Relaxed structures: amorphous Bi46Ga40Te14 oxide

A learned potential made each cell by melting and quenching, and DFT then relaxed it at 0 K.

A cell of the glass, with its volume free (Bi18Ga16O61Te5), relaxed in r2SCAN+rVV10:
100
Lattice="11.7784 0 0 0 11.7784 0 0 0 11.7784" pbc="T T T"
Ga 0.89 1.187 0.096
Bi 4.934 9.253 0.76
Bi 7.728 2.963 1.074
Bi 1.104 9.313 1.281
Bi 4.058 1.308 1.395
O 4.057 3.392 1.429
O 11.313 0.948 1.57
O 1.958 1.499 1.635
O 2.398 7.637 1.58
O 0.661 5.704 1.676
O 3.188 10.158 1.664
O 9.427 3.921 1.786
Bi 11.481 3.828 2.4
O 3.584 5.711 2.516
O 7.402 1.49 2.684
Te 0.653 0.424 3.01
O 6.535 4.356 3.04
Te 1.84 6.361 3.003
Ga 3.491 3.823 3.167
O 11.167 8.089 3.563
O 10.829 11.277 3.741
O 3.8 2.052 3.758
O 1.789 4.381 3.793
Bi 9.623 6.626 3.843
Te 3.595 9.521 3.803
O 1.742 9.584 3.89
Te 5.827 5.917 3.957
Bi 7.022 10.822 3.973
O 4.347 11.214 4.042
O 0.369 1.917 4.13
O 10.97 5.028 4.166
Bi 6.384 2.527 4.323
O 8.749 9.521 4.353
Ga 10.665 9.608 4.492
Bi 9.664 1.513 4.624
O 4.592 4.607 4.659
O 8.328 3.213 5.132
O 7.301 5.919 5.163
O 7.789 0.381 5.358
Bi 3.129 1.104 5.586
O 6.412 9.397 5.566
O 4.81 6.861 5.672
O 9.494 7.448 5.843
O 3.45 9.303 5.842
Bi 0.914 3.978 6.053
Bi 1.457 8.117 6.113
Ga 8.164 8.846 6.088
O 11.611 9.656 6.123
O 2.885 3.143 6.31
Ga 7.819 4.51 6.318
O 4.992 0.989 6.474
O 10.185 1.008 6.538
Ga 5.054 8.516 6.483
O 6.123 3.783 6.626
O 1.829 5.808 6.561
Bi 4.159 5.107 6.884
O 9.021 10.15 7.149
Ga 8.716 0.239 7.327
O 9.132 5.051 7.442
Ga 5.834 2.189 7.533
O 7.548 7.835 7.574
Ga 9.197 6.895 7.737
Ga 10.717 9.657 7.756
O 7.435 1.488 7.982
O 10.723 7.837 8.244
O 1.665 8.369 8.254
O 4.862 8.391 8.287
O 0.983 3.239 8.408
O 5.945 5.647 8.522
O 2.609 1.066 8.617
O 9.759 2.852 8.922
O 5.131 2.774 9.127
O 11.374 10.561 9.189
O 8.904 0.064 9.251
Ga 3.315 8.22 9.314
Ga 9.199 4.643 9.407
Te 2.612 2.747 9.468
Bi 6.649 7.372 9.486
Ga 8.334 1.896 9.626
O 2.787 6.374 9.616
O 8.642 6.444 9.588
Bi 0.496 6.789 9.568
Bi 4.394 11.722 9.597
Ga 11.415 3.024 9.738
O 2.99 10.094 9.689
Ga 5.96 4.285 9.805
Ga 1.167 10.142 9.99
O 7.674 3.687 10.138
O 10.933 4.813 10.155
O 11.241 1.326 10.642
O 1.324 2.841 10.936
O 3.52 1.346 10.985
O 0.904 8.498 10.963
Bi 9.943 11.519 11.002
O 4.159 7.927 11.105
O 5.499 5.355 11.223
O 5.353 10.847 11.37
O 8.47 1.382 11.471
O 1.111 11.113 11.591
Bi 3.507 5.828 11.682

A cell of the glass, with its volume free (Bi17Ga15O60Te6), relaxed in r2SCAN+rVV10:
98
Lattice="11.7394 0 0 0 11.7394 0 0 0 11.7394" pbc="T T T"
Ga 7.752 9.426 0.045
O 3.46 10.398 0.132
Bi 9.726 5.557 0.172
Bi 10.784 9.031 0.205
O 9.208 10.497 0.312
Bi 2.025 2.503 0.472
O 1.025 4.537 0.619
Ga 4.683 8.977 0.645
O 9.976 1.649 0.896
O 6.406 9.088 1.175
Te 8.312 2.196 1.645
O 3.687 3.807 1.809
O 7.452 0.557 1.874
O 10.48 5.287 2.119
O 10.501 8.608 2.246
O 3.668 8.712 2.202
Ga 0.564 5.229 2.312
O 1.333 6.883 2.657
Bi 2.975 11.073 2.652
Bi 9.111 11.025 2.986
O 2.632 1.552 3.073
Te 8.76 7.277 3.118
O 1.005 10.745 3.323
O 9.367 1.518 3.389
Te 3.207 3.275 3.514
O 1.429 4.025 3.497
Bi 3.663 7.068 3.546
Bi 0.331 8.441 3.819
O 8.145 8.884 3.816
O 7.592 6.249 4.292
O 10.237 7.093 4.342
Te 5.954 11.092 4.397
O 3.788 10.833 4.591
O 5.57 1.17 4.727
O 2.385 8.135 4.779
O 10.475 10.774 4.83
O 7.89 11.333 4.821
O 10.66 3.543 4.935
O 5.003 8.114 4.932
Ga 9.262 2.327 5.003
Ga 0.463 11.448 5.015
O 7.629 3.26 5.279
O 0.573 1.4 5.716
Ga 7.72 5.042 5.72
Te 0.464 3.323 5.948
Ga 10.548 6.657 6.108
Bi 6.775 7.956 6.113
O 5.814 10.404 6.146
O 0.408 5.787 6.222
Bi 3.467 9.324 6.199
O 1.36 10.327 6.19
Ga 9.31 11.042 6.293
O 4.665 3.424 6.377
O 9.198 1.2 6.484
O 9.298 5.427 6.521
Bi 6.211 2.105 6.558
O 6.315 5.78 6.676
O 3.308 6.065 6.681
O 10.735 8.187 7.142
Ga 4.673 5.042 7.227
Ga 1.697 6.37 7.449
O 8.223 9.91 7.384
Ga 0.355 9.48 7.528
O 10.779 10.919 7.543
O 11.262 3.101 7.608
O 1.796 8.216 7.912
O 5.568 8.262 7.994
Ga 9.027 1.727 8.249
O 8.459 3.441 8.374
O 8.289 7.068 8.5
Bi 6.253 10.553 8.548
Bi 0.442 0.598 8.649
Bi 10.11 4.757 8.559
O 7.602 0.675 8.804
O 1.014 5.467 8.927
Bi 9.35 8.804 8.861
O 4.798 5.022 9.127
O 3.656 10.865 9.185
O 0.719 10.272 9.314
O 5.472 2.36 9.361
O 10.247 1.113 9.473
Bi 6.302 7.127 9.627
Bi 2.579 9.206 9.961
O 7.283 9.196 9.961
Ga 6.837 1.364 10.341
Te 4.728 3.652 10.532
O 2.811 3.792 10.519
O 10.489 3.88 10.65
O 6.013 11.502 10.743
O 0.684 1.451 10.792
O 4.536 8.056 10.776
Ga 4.195 11.735 10.801
Bi 1.651 5.924 10.852
Ga 10.671 2.088 11.011
O 11.373 6.731 11.239
O 3.939 1.7 11.413
O 7.579 2.473 11.544
O 8.996 7.895 11.625

A cell of the glass, with its volume free (Bi18Ga16O61Te5), relaxed in r2SCAN+rVV10:
100
Lattice="11.541 0 0 0 11.541 0 0 0 11.541" pbc="T T T"
O 11.019 4.449 0.137
O 4.812 9.429 0.052
O 6.551 3.203 0.219
O 8.903 6.003 0.243
O 6.313 6.288 0.339
O 0.257 7.383 0.393
O 9.484 9.175 0.358
O 11.148 11.432 0.495
O 1.54 9.657 0.654
O 1.101 2.343 0.961
Ga 10.611 6.128 1.085
Ga 9.602 0.606 1.225
Ga 5.066 3.641 1.21
Bi 4.65 11.377 1.194
Bi 4.764 7.655 1.367
Bi 1.404 0.218 1.631
Ga 7.749 6.608 1.599
O 2.643 6.719 1.669
Ga 11.424 3.331 1.901
O 7.305 8.369 1.922
O 6.59 11.073 1.871
O 4.54 2.037 1.996
O 9.796 2.311 1.963
Ga 9.019 9.052 2.161
O 9.731 7.256 2.43
Bi 1.387 8.359 2.375
O 11.281 5.099 2.534
O 9.199 10.93 2.581
O 3.269 9.492 2.812
O 4.994 4.461 2.928
O 7.608 5.387 2.987
O 0.526 10.743 3.406
O 0.287 2.965 3.802
O 7.039 1.823 3.861
O 5.393 7.068 3.862
Bi 7.182 11.202 3.93
O 2.598 1.007 3.996
O 4.935 11.501 4.014
Bi 4.734 2.151 4.13
O 9.422 9.08 4.134
Bi 9.063 2.705 4.244
Te 6.101 5.425 4.164
Ga 10.451 10.791 4.295
Bi 0.98 5.161 4.361
O 0.081 7.345 4.499
Te 9.769 7.231 4.609
Bi 3.153 10.555 4.666
O 9.51 0.756 4.81
Ga 1.421 2.059 4.944
O 2.335 3.516 5.578
O 10.78 4.952 5.586
O 10.909 10.207 6.063
O 0.523 1.284 6.31
O 4.532 4.972 6.374
O 5.927 1.473 6.622
O 9.015 2.801 6.59
O 9.906 7.694 6.64
O 8.095 9.819 6.724
O 5.283 10.256 6.651
O 3.267 0.579 6.894
O 1.589 5.952 6.898
O 6.628 7.273 6.929
Ga 2.86 4.492 7.03
Ga 10.579 2.051 7.182
Ga 5.21 6.275 7.421
Ga 6.514 9.034 7.394
Te 9.81 9.502 7.416
Bi 11.082 5.449 7.624
Te 4.952 0.305 7.703
Bi 7.139 3.252 7.748
Te 2.073 7.959 7.803
Bi 1.249 11.439 7.886
O 3.837 7.37 8.031
O 0.003 3.414 8.06
O 10.483 0.48 8.189
O 2.866 4.278 8.842
O 2.769 9.457 8.951
O 5.673 5.461 9.061
O 7.79 1.806 9.171
O 5.346 2.661 9.207
O 1.113 7.245 9.235
O 6.007 9.001 9.197
O 8.342 4.621 9.333
O 8.667 10.475 9.385
Ga 9.285 0.695 9.64
O 1.644 0.926 9.629
Ga 4.456 4.177 9.754
Ga 4.266 8.777 9.883
Bi 7.38 6.466 9.978
Bi 0.874 2.823 10.23
O 10.355 2.128 10.34
Ga 6.447 1.844 10.533
O 5.679 0.235 10.847
O 3.81 7.221 10.821
Bi 11.355 9.395 10.943
Bi 7.339 10.122 11.079
Bi 2.124 6.026 11.203
Bi 8.996 3.633 11.255
O 8.362 0.622 11.41
O 3.884 4.346 11.508

A cell of the glass, with its volume free (Bi19Ga15O63Te6), relaxed in r2SCAN+rVV10:
103
Lattice="11.7229 0 0 0 11.7229 0 0 0 11.7229" pbc="T T T"
Ga 7.379 0.292 0.019
Bi 2.221 5.815 0.239
O 11.383 6.555 0.316
O 5.795 1.175 0.398
O 3.96 9.585 0.644
O 10.473 3.256 0.696
Ga 8.654 3.349 0.799
O 10.747 11.465 1.14
O 1.125 8.669 1.25
O 8.183 10.719 1.17
O 8.193 1.57 1.316
O 9.911 8.674 1.332
O 6.448 8.163 1.357
O 1.049 1.945 1.452
Bi 5.945 6.02 1.508
Ga 0.786 0.033 1.577
O 5.015 3.426 1.628
O 3.824 0.408 1.943
O 7.849 4.535 1.932
Te 11.391 7.659 1.897
O 3.826 6.521 1.955
Ga 9.347 0.367 2.214
Ga 11.318 2.981 2.282
Bi 5.647 1.642 2.64
Bi 2.668 3.642 2.581
Bi 7.777 9.232 2.782
Bi 3.962 10.202 3.004
O 6.076 10.514 3.107
O 10.389 1.64 3.232
O 0.687 3.982 3.333
O 1.298 11.214 3.256
O 6.616 6.187 3.577
Te 2.839 6.93 3.696
Ga 7.647 4.552 3.776
O 11.237 8.924 3.756
O 8.781 11.18 3.762
O 3.692 2.36 3.979
O 3.323 5.094 4.071
O 9.471 4.129 4.198
O 4.364 7.889 4.277
O 6.567 3.194 4.425
Te 0.179 10.43 4.634
Ga 9.763 2.423 4.79
O 4.254 11.61 4.764
Bi 7.363 11.403 5.325
Te 3.125 1.25 5.395
Bi 9.798 6.158 5.385
O 7.465 9.142 5.399
O 1.603 9.673 5.501
O 2.293 6.706 5.57
Bi 5.983 7.051 5.591
O 7.764 5.36 5.811
O 8.474 1.684 5.923
O 11.058 2.192 6.107
O 2.172 3.396 6.199
Ga 3.057 5.059 6.192
O 4.927 5.22 6.324
Bi 6.523 3.623 6.548
O 11.332 5.247 6.537
O 4.474 1.758 6.635
Ga 0.415 3.569 6.725
O 9.749 7.687 6.949
Ga 8.558 9.06 6.951
O 8.758 10.935 6.981
Bi 0.832 7.201 7.316
O 4.484 7.962 7.448
Te 3.534 9.572 7.441
Bi 9.657 1.525 7.777
O 2.32 5.678 7.88
O 8.508 3.272 8.098
O 1.987 8.964 8.329
O 7.389 8.928 8.413
O 0.017 3.139 8.52
Te 3.602 2.034 8.618
O 4.345 3.724 8.64
O 7.123 5.757 8.912
Bi 6.563 11.034 8.875
O 4.226 10.321 9.022
Bi 4.203 6.145 9.144
O 0.142 6.472 9.239
O 5.181 1.285 9.312
Ga 8.309 4.475 9.485
Ga 11.609 4.675 9.519
Ga 7.337 7.466 9.563
O 8.148 0.328 10.044
O 9.894 5.154 10.1
Ga 10.512 7.018 10.43
O 5.692 7.579 10.431
O 11.367 8.844 10.367
O 2.65 7.192 10.455
O 2.988 2.12 10.625
O 8.85 7.858 10.58
Bi 1.728 9.176 10.791
O 1.107 4.196 10.857
O 6.261 10.474 10.931
Bi 0.8 2.079 10.989
O 7.615 3.621 11
Bi 5.358 3.216 11.134
O 4.076 5.092 11.177
Bi 9.69 9.935 11.264
Bi 3.926 11.671 11.507
Ga 5.521 8.905 11.665
O 1.613 11.477 11.682

A cell of the glass, with its volume free (Bi18Ga16O61Te5), relaxed in r2SCAN+rVV10:
100
Lattice="11.5749 0 0 0 11.5749 0 0 0 11.5749" pbc="T T T"
Te 9.663 8.61 0.137
Bi 4.505 9.194 0.281
O 5.074 2.592 0.359
O 9.326 6.672 0.374
O 4.583 6.527 0.499
Ga 10.835 5.594 0.72
O 1.064 5.882 0.989
O 1.005 9.515 1.008
O 7.725 1.624 1.062
O 7.058 4.64 1.174
O 3.157 0.388 1.25
Ga 1.421 7.696 1.421
O 6.252 8.673 1.405
O 10.498 0.611 1.538
O 1.304 2.529 1.465
Te 1.24 0.687 1.617
Ga 6.507 2.887 1.798
O 10.196 4.764 2.229
Ga 4.086 6.226 2.226
O 3.272 4.573 2.364
Ga 8.326 4.817 2.567
O 2.902 7.613 2.639
O 11.434 7.662 2.586
O 8.426 10.148 2.825
Bi 8.73 0.819 2.893
O 6.279 0.011 2.988
Ga 6.451 9.712 2.958
Bi 1.325 4.127 3.065
O 5.277 2.5 3.156
O 7.852 3.191 3.269
Bi 4.218 0.376 3.526
O 4.487 9.732 3.482
O 5.217 5.717 3.572
Bi 0.144 9.696 3.619
O 8.387 6.311 3.661
Ga 4.369 3.964 3.88
Bi 10.501 6.427 4.121
O 2.755 2.996 4.319
Ga 3.377 8.484 4.286
O 7.011 8.777 4.536
O 10.295 11.181 4.504
Ga 8.746 9.601 4.601
O 1.614 5.754 4.756
O 10.241 8.488 4.788
O 1.92 0.27 4.95
O 1.765 9.09 5.05
Bi 6.383 6.824 5.163
Te 6.44 2.165 5.343
O 0.158 2.629 5.434
O 5.425 3.759 5.49
O 4.967 0.962 5.597
Ga 1.91 2.001 5.628
O 4.356 7.606 5.575
O 8.615 10.382 6.306
Ga 1.742 10.593 6.306
Ga 10.256 11.333 6.359
Te 1.741 5.979 6.634
Te 10.484 3.209 6.785
O 9.589 1.43 6.928
O 11.425 5.612 6.874
O 2.477 4.309 7.05
O 6.709 2.215 7.228
O 0.13 10.639 7.171
O 2.62 1.641 7.291
O 3.167 10.417 7.427
O 6.33 7.265 7.539
O 5.815 10.034 7.723
Bi 4.487 0.442 7.903
Bi 5.5 5.004 7.965
Bi 4.481 8.332 8.022
Bi 7.77 9.421 8.088
O 0.038 2.95 8.204
Ga 8.159 1.67 8.298
O 8.885 3.463 8.529
O 7.942 11.446 8.83
Bi 2.225 2.897 8.919
O 4.017 6.172 8.892
O 4.458 3.342 9.004
Bi 10.782 6.179 9.064
O 1.256 6.253 9.058
O 3.239 1.04 9.819
O 6.51 4.886 9.942
O 7.04 1.983 9.977
O 5.457 8.343 10.175
O 9.619 1.511 10.258
Ga 5.707 3.235 10.346
O 8.249 8.63 10.507
Bi 1.02 9.616 10.455
O 10.856 4.676 10.637
Bi 2.742 5.827 10.642
O 11.154 7.89 10.626
O 10.457 10.291 10.626
Bi 8.919 3.468 10.661
Bi 7.477 0.067 11.019
O 5.36 11.235 11.132
O 2.402 7.845 11.21
Ga 10.607 0.436 11.275
O 0.909 0.456 11.321
Ga 4.126 1.044 11.406
Bi 6.674 6.714 11.394

A cell of the glass, with its volume free (Bi18Ga16O63Te6), relaxed in r2SCAN+rVV10:
103
Lattice="11.7744 0 0 0 11.7744 0 0 0 11.7744" pbc="T T T"
Te 1.375 7.248 0.648
O 9.271 5.725 0.672
O 9.462 8.581 0.733
Bi 4.602 10.093 0.817
O 9.182 2.901 0.923
O 0.838 3.418 0.869
O 6.484 7.665 0.869
Te 8.133 4.371 1.316
Bi 1.489 1.05 1.596
O 2.216 5.911 1.642
Bi 10.505 10.327 1.655
O 3.235 11.551 1.703
Ga 9.796 7.157 1.923
O 3.292 8.836 1.947
O 11.586 6.676 1.997
O 8.708 11.529 2.036
O 5.858 0.299 2.058
Ga 6.702 7.713 2.673
O 2.995 2.188 2.914
O 8.306 6.78 3.02
Ga 4.365 0.908 3.055
Bi 0.52 5.056 3.149
O 0.984 10.875 3.105
Ga 7.197 11.33 3.08
O 10.214 8.626 3.229
Ga 2.693 10.096 3.161
O 7.195 9.46 3.298
O 10.146 4.954 3.913
O 5.521 7.148 3.902
O 4.041 11.149 4.101
Ga 8.797 9.121 4.267
O 7.347 0.653 4.539
O 5.053 2.022 4.556
Bi 3.702 3.693 4.614
Bi 8.781 3.141 4.801
Ga 8.997 6.227 4.751
O 1.023 6.148 4.924
O 2.403 9.312 4.915
O 9.35 10.671 4.934
Bi 0.171 10.364 5.167
O 7.727 4.993 5.342
Ga 6.159 7.899 5.407
O 8.141 7.871 5.486
Te 6.278 1.034 6.031
O 5.641 9.533 6.086
O 1.596 11.768 6.055
O 2.303 3.355 6.178
Bi 3.573 10.725 6.161
O 7.144 2.667 6.314
O 10.174 3.169 6.311
O 10.174 6.425 6.297
Bi 2.246 7.417 6.26
O 4.852 4.439 6.458
O 10.815 0.259 6.585
Bi 11.6 4.762 6.666
Ga 9.251 11.067 6.724
Ga 6.518 5.133 6.819
O 0.726 8.826 6.847
O 6.037 6.984 7.003
O 7.736 0.217 7.21
Bi 0.66 1.153 7.621
O 9.752 9.502 7.637
Bi 9.055 7.4 7.81
O 1.582 6.228 8.028
O 3.712 8.688 8.047
O 4.051 2.02 8.072
Bi 3.367 4.124 8.064
Bi 5.803 8.991 8.208
O 7.515 4.996 8.334
Ga 11.621 9.245 8.429
O 5.12 11.23 8.409
Te 8.506 2.028 8.563
O 10.995 4.937 8.823
O 0.018 11.079 8.966
O 2.477 0.17 9.054
O 10.797 7.684 9.092
O 6.684 2.205 9.17
Te 4.277 0.751 9.438
Ga 0.331 6.371 9.367
O 8.886 0.511 9.635
O 11.226 1.893 9.722
O 1.335 8.952 9.709
Ga 6.827 4.059 9.769
O 5.004 4.702 9.812
Ga 3.21 8.441 9.831
O 8.745 3.29 10.039
O 1.675 3.781 9.973
O 5.182 7.851 10.22
Ga 10.848 0.21 10.345
Ga 1.649 10.742 10.271
Bi 10.822 3.763 10.704
O 3.393 10.099 10.801
O 2.853 7.019 11.031
O 0.386 6.156 11.196
Bi 7.811 8.443 11.157
O 6.989 10.334 11.356
Bi 4.872 6.134 11.468
O 9.749 11.11 11.52
O 6.888 4.538 11.639
O 0.598 11.503 11.577
O 2.783 1.809 11.681
Te 2.431 3.663 11.674
Bi 7.927 0.443 11.76
